Relaxed structures from a DFT study of PH2 adsorbed on Si-terminated PtSi(011) (axes b < a < c)

They can include metastable forms and reference structures, such as a clean host or a free molecule. Learned potentials proposed many of the starting structures, and made any amorphous part.

A slab (H2PPt48Si48), relaxed in rev-vdW-DF2 with the first 48 atoms held:
99
Lattice="13.2958 0 0 -5.9615 11.8844 0 0 0 25" pbc="T T F"
Si 6.135 1.099 6
Si 12.101 1.52 6
Si 1.321 4.07 6
Si 7.286 4.491 6
Si -3.494 7.041 6
Si 2.472 7.462 6
Si 4.988 10.012 6
Si -2.342 10.433 6
Pt 3.877 0.831 6.859
Pt 8.06 2.352 6.859
Pt -0.938 3.802 6.859
Pt 3.245 5.323 6.859
Pt 7.544 6.773 6.859
Pt -1.569 8.294 6.859
Pt 2.729 9.744 6.859
Pt 6.912 11.265 6.859
Pt 10.164 0.376 7.21
Pt 1.167 1.826 7.21
Pt 5.35 3.347 7.21
Pt 9.648 4.797 7.21
Pt 0.535 6.318 7.21
Pt 4.834 7.768 7.21
Pt -4.279 9.289 7.21
Pt 0.019 10.739 7.21
Si 7.906 0.108 8.069
Si 10.422 2.658 8.069
Si 3.091 3.079 8.069
Si 5.607 5.629 8.069
Si -1.723 6.051 8.069
Si 0.793 8.601 8.069
Si 6.758 9.022 8.069
Si -4.021 11.572 8.069
Si 4.608 0.151 9.099
Si 7.124 2.701 9.099
Si -0.206 3.122 9.099
Si 2.31 5.672 9.099
Si 8.275 6.093 9.099
Si -2.505 8.643 9.099
Si 3.461 9.065 9.099
Si 5.977 11.615 9.099
Pt 0.567 0.984 9.958
Pt 4.866 2.433 9.958
Pt 9.049 3.955 9.958
Pt 0.051 5.405 9.958
Pt 4.234 6.926 9.958
Pt 8.533 8.376 9.958
Pt -0.58 9.897 9.958
Pt 3.719 11.347 9.958
Pt 6.942 0.479 10.268
Pt 11.177 1.97 10.265
Pt 2.141 3.442 10.267
Pt 6.362 4.94 10.264
Pt -2.675 6.415 10.265
Pt 1.547 7.912 10.265
Pt 5.808 9.384 10.26
Pt -3.266 10.882 10.264
Si 2.849 1.298 11.12
Si 8.938 1.651 11.112
Si -1.969 4.273 11.123
Si 4.133 4.607 11.118
Si 6.513 7.243 11.119
Si -0.686 7.583 11.121
Si 1.689 10.216 11.098
Si 7.798 10.552 11.121
Si -0.431 1.224 12.285
Si 5.556 1.628 12.286
Si 8.058 4.2 12.287
Si 0.724 4.605 12.289
Si 3.243 7.152 12.28
Si 9.204 7.589 12.29
Si -1.566 10.129 12.296
Si 4.393 10.552 12.291
Pt 10.53 0.978 13.04
Pt 1.558 2.419 13.045
Pt 5.733 3.94 13.041
Pt 10.034 5.405 13.05
Pt 0.916 6.912 13.034
Pt -3.898 9.899 13.044
Pt 5.21 8.369 13.051
Pt 0.413 11.323 13.094
Pt 3.601 0.424 13.198
Pt 7.85 1.915 13.211
Pt -1.235 3.39 13.198
Pt 3.031 4.861 13.2
Pt 7.244 6.368 13.196
Pt -1.787 7.837 13.205
Pt 2.425 9.331 13.167
Pt 6.693 10.816 13.204
Si 2.678 11.638 14.123
Si 1.31 0.17 14.154
Si 3.83 2.712 14.167
Si 9.781 3.15 14.158
Si -0.991 5.683 14.17
Si 4.968 6.102 14.161
Si 7.483 8.66 14.163
Si 0.152 9.066 14.156
P 3.272 11.216 16.274
H 9.115 0.71 16.653
H 1.926 10.911 16.661

A slab (H2PPt48Si48), relaxed in rev-vdW-DF2 with the first 48 atoms held:
99
Lattice="13.2958 0 0 -5.9615 11.8844 0 0 0 25" pbc="T T F"
Si 6.135 1.099 6
Si 12.101 1.52 6
Si 1.321 4.07 6
Si 7.286 4.491 6
Si -3.494 7.041 6
Si 2.472 7.462 6
Si 4.988 10.012 6
Si -2.342 10.433 6
Pt 3.877 0.831 6.859
Pt 8.06 2.352 6.859
Pt -0.938 3.802 6.859
Pt 3.245 5.323 6.859
Pt 7.544 6.773 6.859
Pt -1.569 8.294 6.859
Pt 2.729 9.744 6.859
Pt 6.912 11.265 6.859
Pt 10.164 0.376 7.21
Pt 1.167 1.826 7.21
Pt 5.35 3.347 7.21
Pt 9.648 4.797 7.21
Pt 0.535 6.318 7.21
Pt 4.834 7.768 7.21
Pt -4.279 9.289 7.21
Pt 0.019 10.739 7.21
Si 7.906 0.108 8.069
Si 10.422 2.658 8.069
Si 3.091 3.079 8.069
Si 5.607 5.629 8.069
Si -1.723 6.051 8.069
Si 0.793 8.601 8.069
Si 6.758 9.022 8.069
Si -4.021 11.572 8.069
Si 4.608 0.151 9.099
Si 7.124 2.701 9.099
Si -0.206 3.122 9.099
Si 2.31 5.672 9.099
Si 8.275 6.093 9.099
Si -2.505 8.643 9.099
Si 3.461 9.065 9.099
Si 5.977 11.615 9.099
Pt 0.567 0.984 9.958
Pt 4.866 2.433 9.958
Pt 9.049 3.955 9.958
Pt 0.051 5.405 9.958
Pt 4.234 6.926 9.958
Pt 8.533 8.376 9.958
Pt -0.58 9.897 9.958
Pt 3.719 11.347 9.958
Pt 6.955 0.471 10.268
Pt 11.176 1.968 10.264
Pt 2.139 3.445 10.265
Pt 6.361 4.938 10.262
Pt -2.674 6.413 10.261
Pt 1.55 7.911 10.264
Pt 5.795 9.391 10.271
Pt -3.266 10.885 10.267
Si 2.846 1.303 11.124
Si 8.947 1.637 11.119
Si -1.968 4.271 11.118
Si 4.13 4.612 11.121
Si 6.503 7.243 11.101
Si -0.682 7.58 11.121
Si 1.701 10.211 11.121
Si 7.789 10.565 11.111
Si -0.425 1.229 12.287
Si 5.539 1.636 12.291
Si 8.055 4.184 12.28
Si 0.723 4.617 12.29
Si 3.25 7.16 12.295
Si 9.212 7.58 12.286
Si -1.575 10.136 12.283
Si 4.408 10.541 12.284
Pt 10.546 0.97 13.04
Pt 5.73 3.944 13.037
Pt 10.026 5.398 13.05
Pt 0.918 6.928 13.044
Pt -3.91 9.89 13.032
Pt 0.41 11.333 13.046
Pt 1.552 2.431 13.052
Pt 5.225 8.355 13.106
Pt 3.581 0.418 13.198
Pt 7.844 1.892 13.201
Pt -1.237 3.397 13.195
Pt 3.027 4.865 13.203
Pt 7.242 6.366 13.17
Pt -1.786 7.843 13.204
Pt 2.453 9.339 13.198
Pt 6.699 10.829 13.211
Si 7.492 8.675 14.118
Si 1.3 0.169 14.154
Si 3.822 2.712 14.172
Si 9.783 3.133 14.159
Si -0.995 5.687 14.164
Si 4.963 6.097 14.156
Si 0.163 9.082 14.155
Si 2.683 11.627 14.165
H 8.976 7.445 16.103
P 8.015 8.484 16.32
H 6.956 7.561 16.603

A slab (H2PPt48Si48), relaxed in rev-vdW-DF2 with the first 48 atoms held:
99
Lattice="13.2958 0 0 -5.9615 11.8844 0 0 0 25" pbc="T T F"
Si 6.135 1.099 6
Si 12.101 1.52 6
Si 1.321 4.07 6
Si 7.286 4.491 6
Si -3.494 7.041 6
Si 2.472 7.462 6
Si 4.988 10.012 6
Si -2.342 10.433 6
Pt 3.877 0.831 6.859
Pt 8.06 2.352 6.859
Pt -0.938 3.802 6.859
Pt 3.245 5.323 6.859
Pt 7.544 6.773 6.859
Pt -1.569 8.294 6.859
Pt 2.729 9.744 6.859
Pt 6.912 11.265 6.859
Pt 10.164 0.376 7.21
Pt 1.167 1.826 7.21
Pt 5.35 3.347 7.21
Pt 9.648 4.797 7.21
Pt 0.535 6.318 7.21
Pt 4.834 7.768 7.21
Pt -4.279 9.289 7.21
Pt 0.019 10.739 7.21
Si 7.906 0.108 8.069
Si 10.422 2.658 8.069
Si 3.091 3.079 8.069
Si 5.607 5.629 8.069
Si -1.723 6.051 8.069
Si 0.793 8.601 8.069
Si 6.758 9.022 8.069
Si -4.021 11.572 8.069
Si 4.608 0.151 9.099
Si 7.124 2.701 9.099
Si -0.206 3.122 9.099
Si 2.31 5.672 9.099
Si 8.275 6.093 9.099
Si -2.505 8.643 9.099
Si 3.461 9.065 9.099
Si 5.977 11.615 9.099
Pt 0.567 0.984 9.958
Pt 4.866 2.433 9.958
Pt 9.049 3.955 9.958
Pt 0.051 5.405 9.958
Pt 4.234 6.926 9.958
Pt 8.533 8.376 9.958
Pt -0.58 9.897 9.958
Pt 3.719 11.347 9.958
Pt 6.942 0.48 10.268
Pt 11.177 1.971 10.263
Pt 2.141 3.442 10.268
Pt 6.362 4.939 10.264
Pt -2.675 6.415 10.264
Pt 1.547 7.911 10.266
Pt 5.808 9.384 10.261
Pt -3.265 10.882 10.264
Si 2.849 1.298 11.119
Si 8.939 1.649 11.116
Si -1.969 4.273 11.123
Si 4.133 4.607 11.118
Si 6.514 7.242 11.119
Si -0.686 7.582 11.123
Si 1.69 10.217 11.097
Si 7.799 10.551 11.121
Si -0.432 1.222 12.285
Si 5.556 1.628 12.285
Si 8.058 4.197 12.288
Si 0.723 4.605 12.29
Si 3.244 7.151 12.28
Si 9.206 7.587 12.291
Si -1.567 10.128 12.295
Si 4.396 10.549 12.289
Pt 10.53 0.974 13.037
Pt 1.556 2.418 13.046
Pt 5.733 3.938 13.041
Pt 0.917 6.911 13.035
Pt -3.898 9.897 13.044
Pt 10.034 5.403 13.05
Pt 5.211 8.367 13.051
Pt 0.411 11.324 13.088
Pt 3.599 0.423 13.195
Pt 7.85 1.911 13.218
Pt -1.235 3.389 13.199
Pt 3.031 4.861 13.2
Pt 7.245 6.366 13.195
Pt -1.785 7.837 13.208
Pt 2.426 9.33 13.166
Pt 6.694 10.813 13.205
Si 2.671 11.634 14.124
Si 1.309 0.168 14.153
Si 3.83 2.711 14.165
Si 9.78 3.147 14.155
Si -0.991 5.683 14.172
Si 4.97 6.101 14.161
Si 7.486 8.656 14.164
Si 0.159 9.071 14.156
H 4.208 10.553 16.154
P 2.969 11.246 16.344
H 9.575 0.62 16.576
